Relaxed structures: InAs/GaSb on InAs0.3125P0.6875(001)

Each layer is strained to the substrate's lattice, and an alloy is one quasirandom cell.

Bulk GaSb, strained in its (001) plane (GaSb), relaxed in r2SCAN+rVV10:
{"group": "I-4m2", "cell": {"a": 4.206, "c": 6.249}, "sites": [["Ga", "2a", 0, 0, 0], ["Sb", "2d", 0, 0.5, 0.75]]}

A superlattice of the two layers (6 As, 6 Ga, 6 In and 6 Sb atoms), relaxed in r2SCAN:
24
Lattice="4.2059 0 0 0 4.2059 0 0 0 37.4786" pbc="T T T"
In 0 0 0.782
As 2.103 0 2.341
In 2.103 2.103 3.903
As 0 2.103 5.462
In 0 0 7.022
As 2.103 0 8.582
In 2.103 2.103 10.142
As 0 2.103 11.701
In 0 0 13.261
As 2.103 0 14.821
In 2.103 2.103 16.38
As 0 2.103 17.955
Ga 0 0 19.3
Sb 2.103 0 20.863
Ga 2.103 2.103 22.421
Sb 0 2.103 23.983
Ga 0 0 25.545
Sb 2.103 0 27.107
Ga 2.103 2.103 28.67
Sb 0 2.103 30.232
Ga 0 0 31.794
Sb 2.103 0 33.355
Ga 2.103 2.103 34.918
Sb 0 2.103 36.465
